Relaxed structures from a DFT study of NH3 adsorbed on chlorinated α-Al2O3(0001), with 5.1 terminal Cl and 5.1 bridging OH per nm²

They can include metastable forms and reference structures, such as a clean host or a free molecule. Learned potentials proposed many of the starting structures, and made any amorphous part.

A slab (Al56Cl14H17NO84), relaxed in r2SCAN+rVV10 with the first 49 atoms held:
172
Lattice="12.5758 0 0 -6.2879 10.891 0 0 0 29" pbc="T T F"
Cl 7.958 1.451 5
Cl 3.473 2.996 5
Cl -1.035 4.543 5
Cl 7.07 6.114 5
Cl 2.557 7.667 5
Cl -1.926 9.218 5
Cl 6.163 10.778 5.001
H 1.761 1.189 6.833
H 9.84 2.751 6.829
H 5.354 4.301 6.833
H 0.86 5.86 6.831
H -3.632 7.416 6.831
H 4.453 8.972 6.831
H -0.038 10.528 6.832
Al 7.937 1.525 7.087
Al 3.446 3.079 7.087
Al -1.046 4.635 7.087
Al 7.04 6.192 7.087
Al 2.547 7.748 7.087
Al -1.944 9.303 7.087
Al 6.141 10.86 7.087
O 1.212 1.088 7.631
O 9.296 2.645 7.631
O 4.805 4.2 7.631
O 0.312 5.756 7.629
O -4.177 7.312 7.631
O 3.905 8.868 7.629
O -0.585 10.424 7.63
O 10.987 0.624 7.8
O 3.785 1.535 7.829
O 6.496 2.179 7.801
O -0.706 3.09 7.828
O 2.005 3.735 7.8
O 7.378 4.646 7.828
O -2.487 5.291 7.801
O 2.886 6.202 7.827
O 5.598 6.847 7.8
O -1.605 7.758 7.828
O 1.106 8.403 7.801
O 6.479 9.314 7.828
O -3.385 9.959 7.801
O 1.988 10.87 7.827
Al 5.338 1.126 8.641
Al 0.847 2.682 8.64
Al 8.931 4.238 8.641
Al 4.44 5.794 8.639
Al -0.051 7.349 8.64
Al -4.543 8.906 8.641
Al 3.542 10.462 8.64
Al 2.736 0.52 8.988
Al 10.819 2.076 8.984
Al 6.327 3.631 8.986
Al 1.837 5.189 8.987
Al -2.654 6.744 8.984
Al 5.428 8.3 8.985
Al 0.938 9.855 8.988
O 4.309 0.077 9.885
O 6.746 0.547 9.916
O 9.609 0.965 9.924
O -0.183 1.633 9.877
O 2.257 2.101 9.915
O 5.119 2.52 9.925
O 7.9 3.19 9.88
O 10.339 3.658 9.909
O 0.629 4.072 9.918
O 3.409 4.746 9.881
O 5.847 5.213 9.913
O 8.71 5.633 9.921
O -1.083 6.304 9.875
O 1.359 6.772 9.913
O 4.218 7.185 9.923
O 7.002 7.857 9.878
O -3.134 8.325 9.913
O -0.271 8.745 9.924
O 2.51 9.416 9.879
O 4.949 9.881 9.909
O -4.762 10.299 9.923
Al 12.56 0.002 10.731
Al 8.072 1.558 10.738
Al 3.581 3.114 10.738
Al -0.909 4.673 10.728
Al 7.17 6.227 10.731
Al 2.681 7.787 10.744
Al -1.806 9.336 10.741
Al 0.918 2.587 11.244
Al 9.001 4.142 11.239
Al 4.502 5.7 11.244
Al -4.472 8.808 11.241
Al 3.603 10.364 11.246
Al 5.412 1.022 11.251
Al 0.024 7.254 11.253
O 8.354 0.07 12.065
O 11.225 0.487 12.066
O 1.089 0.955 12.103
O 3.874 1.627 12.063
O 6.73 2.049 12.077
O 9.168 2.517 12.1
O -0.623 3.174 12.055
O 2.243 3.6 12.074
O 4.678 4.069 12.107
O 7.464 4.737 12.056
O -2.252 5.154 12.06
O 0.189 5.606 12.073
O 2.965 6.291 12.065
O 5.834 6.711 12.067
O 8.278 7.18 12.105
O -1.518 7.851 12.059
O 1.337 8.272 12.079
O 3.78 8.726 12.087
O 6.566 9.401 12.054
O -3.149 9.819 12.072
O -0.701 10.287 12.123
Al 2.663 0.514 12.992
Al 10.742 2.071 12.995
Al 6.248 3.63 12.991
Al 1.744 5.194 13.005
Al -2.712 6.732 12.99
Al 5.337 8.29 12.986
Al 0.875 9.837 13.06
Al 8.136 1.468 13.333
Al 3.644 3.026 13.341
Al -0.831 4.581 13.322
Al 7.247 6.132 13.328
Al 2.725 7.683 13.35
Al -1.731 9.236 13.341
Al -6.236 10.799 13.326
O 9.688 1.059 14.135
O 0.711 4.148 14.148
O 6.984 0.431 14.201
O 2.494 1.964 14.187
O 5.202 2.615 14.171
O -1.99 3.526 14.175
O 6.091 5.079 14.174
O 8.803 5.725 14.153
O 1.525 6.636 14.167
O 4.293 7.268 14.154
O -2.9 8.187 14.189
O -0.21 8.844 14.209
O 5.19 9.737 14.163
O -4.685 10.391 14.157
O -1.16 6.16 14.318
O 2.409 9.289 14.339
O -2.124 10.84 14.339
O -0.309 1.482 14.374
O 7.788 3.065 14.38
O 3.284 4.615 14.376
O 6.872 7.714 14.362
Al 5.525 1.057 14.89
Al 1.044 2.61 14.889
Al 9.15 4.181 14.883
Al 4.649 5.731 14.895
Al -4.358 8.842 14.86
Al 3.752 10.41 14.873
H 7.198 2.977 15.147
H -1.755 5.995 15.062
Al 0.167 7.36 15.088
H -2.685 10.758 15.13
H 11.736 1.332 15.181
H 2.728 4.502 15.166
H 6.313 7.605 15.151
H 2.012 8.986 15.222
H -2.189 7.53 16.433
N -1.193 7.441 16.64
Cl 1.584 7.964 16.77
Cl 4.026 10.721 16.933
Cl 5.425 1.031 16.989
Cl 1.074 2.764 16.983
Cl 9.286 4.407 16.975
Cl 4.778 5.809 16.984
Cl -4.291 8.895 16.97
H -0.937 8.285 17.15
H -1.098 6.688 17.32

A slab (Al56Cl14H17NO84), relaxed in r2SCAN+rVV10 with the first 49 atoms held:
172
Lattice="12.5758 0 0 -6.2879 10.891 0 0 0 29" pbc="T T F"
Cl 7.958 1.451 5
Cl 3.473 2.996 5
Cl -1.035 4.543 5
Cl 7.07 6.114 5
Cl 2.557 7.667 5
Cl -1.926 9.218 5
Cl 6.163 10.778 5.001
H 1.761 1.189 6.833
H 9.84 2.751 6.829
H 5.354 4.301 6.833
H 0.86 5.86 6.831
H -3.632 7.416 6.831
H 4.453 8.972 6.831
H -0.038 10.528 6.832
Al 7.937 1.525 7.087
Al 3.446 3.079 7.087
Al -1.046 4.635 7.087
Al 7.04 6.192 7.087
Al 2.547 7.748 7.087
Al -1.944 9.303 7.087
Al 6.141 10.86 7.087
O 1.212 1.088 7.631
O 9.296 2.645 7.631
O 4.805 4.2 7.631
O 0.312 5.756 7.629
O -4.177 7.312 7.631
O 3.905 8.868 7.629
O -0.585 10.424 7.63
O 10.987 0.624 7.8
O 3.785 1.535 7.829
O 6.496 2.179 7.801
O -0.706 3.09 7.828
O 2.005 3.735 7.8
O 7.378 4.646 7.828
O -2.487 5.291 7.801
O 2.886 6.202 7.827
O 5.598 6.847 7.8
O -1.605 7.758 7.828
O 1.106 8.403 7.801
O 6.479 9.314 7.828
O -3.385 9.959 7.801
O 1.988 10.87 7.827
Al 5.338 1.126 8.641
Al 0.847 2.682 8.64
Al 8.931 4.238 8.641
Al 4.44 5.794 8.639
Al -0.051 7.349 8.64
Al -4.543 8.906 8.641
Al 3.542 10.462 8.64
Al 2.734 0.519 8.987
Al 10.818 2.08 8.984
Al 6.327 3.633 8.985
Al 1.833 5.188 8.984
Al -2.654 6.744 8.991
Al 5.432 8.298 8.987
Al 0.936 9.855 8.985
O 4.305 0.077 9.886
O 6.745 0.546 9.911
O 9.608 0.964 9.922
O -0.186 1.634 9.876
O 2.255 2.102 9.911
O 5.118 2.521 9.922
O 7.899 3.193 9.88
O 10.339 3.659 9.913
O 0.625 4.072 9.918
O 3.411 4.746 9.876
O 5.852 5.214 9.916
O 8.71 5.634 9.925
O -1.087 6.304 9.883
O 1.355 6.773 9.902
O 4.222 7.189 9.92
O 7.006 7.855 9.89
O -3.137 8.325 9.919
O -0.275 8.745 9.925
O 2.51 9.415 9.878
O 4.95 9.881 9.911
O -4.761 10.298 9.923
Al 12.566 0.004 10.724
Al 8.069 1.562 10.731
Al 3.578 3.116 10.732
Al 7.181 6.224 10.747
Al 2.676 7.78 10.727
Al -1.812 9.335 10.747
Al -0.911 4.671 10.756
Al 5.406 1.029 11.242
Al 0.907 2.596 11.239
Al 9.007 4.147 11.244
Al 4.515 5.699 11.238
Al 0.002 7.255 11.245
Al 3.605 10.367 11.239
Al -4.465 8.789 11.259
O 2.976 6.296 12.041
O 8.355 0.064 12.06
O 11.221 0.49 12.063
O 1.082 0.964 12.091
O 3.869 1.632 12.057
O 6.73 2.043 12.066
O 9.171 2.509 12.098
O -0.62 3.19 12.065
O 2.246 3.601 12.064
O 4.684 4.07 12.104
O 7.471 4.741 12.068
O -2.268 5.145 12.081
O 0.203 5.611 12.054
O 5.84 6.715 12.069
O -1.535 7.866 12.071
O 1.335 8.268 12.066
O 3.778 8.737 12.096
O 6.565 9.404 12.06
O -3.159 9.824 12.088
O -0.715 10.298 12.111
O 8.299 7.179 12.159
Al 2.652 0.531 12.98
Al 10.748 2.085 12.99
Al 6.258 3.627 12.995
Al 1.752 5.183 12.962
Al 5.345 8.295 12.983
Al 0.852 9.841 13.008
Al -2.659 6.702 13.125
Al 8.141 1.459 13.324
Al 3.651 3.03 13.336
Al 7.251 6.135 13.344
Al 2.743 7.685 13.323
Al -1.756 9.247 13.346
Al 6.32 10.815 13.314
Al -0.854 4.639 13.379
O 1.595 6.62 14.147
O 4.298 7.28 14.147
O -4.702 10.431 14.145
O 6.986 0.416 14.19
O 9.691 1.05 14.152
O 2.492 1.978 14.181
O 5.204 2.613 14.162
O -1.986 3.51 14.194
O 0.721 4.173 14.151
O 6.08 5.083 14.178
O -0.206 8.832 14.166
O 5.182 9.751 14.177
O -0.318 1.504 14.343
O 7.773 3.063 14.318
O 8.756 5.728 14.253
O -1.236 6.178 14.267
O -2.915 8.231 14.279
O -2.119 10.854 14.342
O 3.292 4.615 14.364
O 6.854 7.731 14.368
O 2.374 9.265 14.357
Al 0.08 7.207 14.784
Al 5.536 1.063 14.886
Al 1.038 2.625 14.875
Al 9.152 4.158 14.879
Al 4.641 5.737 14.884
Al -4.407 8.892 14.856
Al 3.729 10.392 14.885
H 11.701 1.402 15.134
H 7.23 2.962 15.118
H 2.688 4.541 15.122
H 6.267 7.644 15.14
H 1.829 9.106 15.149
H -2.682 10.779 15.13
H -2.562 6.81 16.065
Cl 0.473 7.441 16.902
Cl 5.461 1.082 16.985
Cl 0.99 2.682 16.975
Cl 8.957 3.877 16.994
Cl 4.718 5.884 16.979
Cl -4.612 9.111 16.974
Cl 3.746 10.475 16.981
N -2.536 6.795 17.094
H -2.845 5.862 17.399
H -1.562 6.989 17.373
H -3.176 7.526 17.427
